Relaxed structures: I41/amd HfSiO4(100) on F-43m ErNiSb(100)

1 cell of HfSiO4(100) on 2 of ErNiSb(100), with [010] along [001]; the film is strained by +4.9% and −4.7% in the plane and −0.6% along its normal. The learned potential PET-MAD placed the film on the substrate, for up to three pairs of terminations. DFT then relaxed up to 6 Å on each side of the interface, with the rest of the substrate held and the rest of the film rigid, and the same atoms of each slab alone.

The interface (16 Er, 12 Hf, 16 Ni, 48 O, 16 Sb and 12 Si atoms), relaxed in r2SCAN+rVV10:
120
Lattice="4.4206 4.4206 0 -4.4206 4.4206 0 0 0 57.6" pbc="T T F"
Ni 0.001 6.634 6.685
Er -2.128 2.213 7.894
Er 2.125 2.214 7.894
Sb -0.003 4.434 7.865
Sb -0.002 8.832 7.862
Ni -2.21 4.424 9.479
Ni 2.21 4.423 9.48
Sb -2.205 2.211 11.047
Sb 2.2 2.211 11.047
Er -0.002 4.428 11.05
Er -0.001 8.835 11.05
Ni 0 2.21 12.635
Ni 0 6.631 12.635
Sb 0 0 14.197
Er -2.21 2.21 14.197
Er 2.21 2.21 14.197
Sb 0 4.421 14.197
Ni -2.21 4.421 15.76
Ni 2.21 4.421 15.76
Er 0 0 17.323
Sb -2.21 2.21 17.323
Sb 2.21 2.21 17.323
Er 0 4.421 17.323
Ni 0 2.21 18.886
Ni 0 6.631 18.886
Sb 0 0 20.449
Er -2.21 2.21 20.449
Er 2.21 2.21 20.449
Sb 0 4.421 20.449
Ni -2.21 4.421 22.012
Ni 2.21 4.421 22.012
Er 0 0 23.575
Sb -2.21 2.21 23.575
Sb 2.21 2.21 23.575
Er 0 4.421 23.575
Ni 0 2.21 25.138
Ni 0 6.631 25.138
Er -2.18 2.222 26.671
Sb 0.018 4.445 26.736
Er -2.22 6.617 26.684
Sb 0.002 8.811 26.74
Ni 2.231 4.418 28.222
Ni -2.191 4.433 28.277
Sb -2.005 2.079 29.703
Sb 2.057 2.365 29.77
Er -0.091 4.743 30.009
Er 0.208 8.587 30.025
Ni 0.012 2.268 31.235
O -3.401 3.669 32.126
O -0.524 5.237 32.138
Si -2.542 2.806 33.211
O -0.88 2.819 33.173
O 1.91 5.582 33.234
O 3.062 3.265 33.253
Si -1.331 6.038 33.298
Hf -0.27 0.556 33.36
Hf 0.863 3.872 33.381
O 1.465 1.589 33.454
O -3.221 3.479 34.541
O -0.562 5.306 34.552
O -0.592 0.87 35.378
O 1.155 3.541 35.395
Si -1.341 1.617 36.609
Si 1.933 2.772 36.601
O -1.302 3.245 36.603
Hf -3.531 3.813 36.581
Hf -0.284 4.989 36.596
O -2.524 5.565 36.599
O 1.452 6.021 36.614
O -0.86 7.216 36.584
O -0.593 0.835 37.813
O 1.197 3.557 37.812
O -3.225 3.553 38.643
O -0.592 5.255 38.644
Hf -0.272 0.564 39.859
O 1.453 1.627 39.858
Si -2.479 2.774 39.858
O -0.848 2.762 39.859
O 3.135 3.243 39.859
Hf 0.876 3.825 39.858
O 1.888 5.567 39.86
Si -1.337 6.036 39.858
O -3.223 3.557 41.072
O -0.593 5.255 41.073
O -0.592 0.834 41.903
O 1.196 3.553 41.903
Si -1.337 1.616 43.117
Si 1.942 2.774 43.118
O -1.286 3.243 43.118
Hf -3.545 3.825 43.118
Hf -0.272 4.985 43.119
O -2.532 5.567 43.12
O 1.453 6.047 43.118
O -0.848 7.182 43.118
O -0.593 0.835 44.333
O 1.197 3.557 44.332
O -3.225 3.553 45.163
O -0.592 5.255 45.163
Hf -0.295 0.58 46.389
O 1.462 1.593 46.378
Si -2.488 2.78 46.379
O -0.86 2.796 46.378
O 3.127 3.235 46.375
Hf 0.896 3.809 46.389
O 1.896 5.574 46.378
Si -1.331 6.028 46.377
O -3.268 3.557 47.59
O -0.552 5.254 47.589
O -0.623 0.904 48.413
O 1.224 3.485 48.412
Hf -3.63 3.913 49.578
Hf -0.194 4.899 49.579
Si -1.321 1.604 49.77
Si 1.919 2.785 49.771
O -1.367 3.262 49.784
O -2.455 5.548 49.786
O 1.442 6.072 49.785
O -0.843 7.159 49.787
O -0.46 0.748 50.801
O 1.062 3.645 50.802

The strained slab of I41/amd HfSiO4(100) alone (12 Hf, 48 O and 12 Si atoms), relaxed in r2SCAN+rVV10:
72
Lattice="4.4206 4.4206 0 -4.4206 4.4206 0 0 0 32" pbc="T T F"
O -3.29 3.635 6.694
O -0.379 5.145 6.694
O 1.519 1.638 7.709
O -0.767 2.723 7.711
Si -2.426 2.772 7.724
O 3.13 3.246 7.712
O 2.041 5.534 7.715
Si -1.244 6.008 7.722
Hf -0.122 0.467 7.906
Hf 0.874 3.892 7.905
O -3.117 3.47 9.082
O -0.554 5.313 9.082
O -0.478 0.818 9.896
O 1.229 3.542 9.895
Si -1.256 1.594 11.109
Si 2.007 2.769 11.11
O -1.213 3.221 11.113
Hf -3.451 3.797 11.105
Hf -0.219 4.986 11.104
O -2.457 5.561 11.113
O 1.536 5.995 11.107
O -0.785 7.208 11.108
O -0.52 0.821 12.325
O 1.27 3.543 12.324
O -3.152 3.539 13.155
O -0.518 5.241 13.156
Hf -0.199 0.551 14.371
O 1.526 1.613 14.37
O -0.774 2.748 14.371
Si -2.406 2.76 14.37
O 3.208 3.229 14.371
Hf 0.949 3.812 14.37
O 1.962 5.554 14.372
Si -1.264 6.023 14.37
O -3.15 3.543 15.584
O -0.52 5.242 15.585
O -0.518 0.821 16.415
O 1.269 3.539 16.415
Si -1.264 1.602 17.629
Si 2.015 2.76 17.63
O -1.213 3.229 17.63
Hf -3.472 3.812 17.63
Hf -0.199 4.971 17.631
O -2.459 5.554 17.632
O 1.526 6.034 17.63
O -0.774 7.169 17.631
O -0.52 0.821 18.845
O 1.27 3.543 18.844
O -3.152 3.539 19.675
O -0.518 5.241 19.675
Hf -0.222 0.566 20.902
O 1.536 1.579 20.89
Si -2.415 2.767 20.891
O -0.787 2.783 20.89
O 3.2 3.221 20.887
Hf 0.97 3.796 20.901
O 1.969 5.56 20.89
Si -1.258 6.015 20.889
O -3.195 3.543 22.102
O -0.479 5.24 22.102
O -0.55 0.891 22.924
O 1.297 3.472 22.924
Hf -3.556 3.9 24.09
Hf -0.121 4.885 24.091
Si -1.248 1.591 24.282
Si 1.992 2.772 24.283
O -1.294 3.249 24.296
O -2.382 5.534 24.298
O 1.515 6.059 24.297
O -0.77 7.145 24.299
O -0.387 0.734 25.313
O 1.135 3.631 25.314
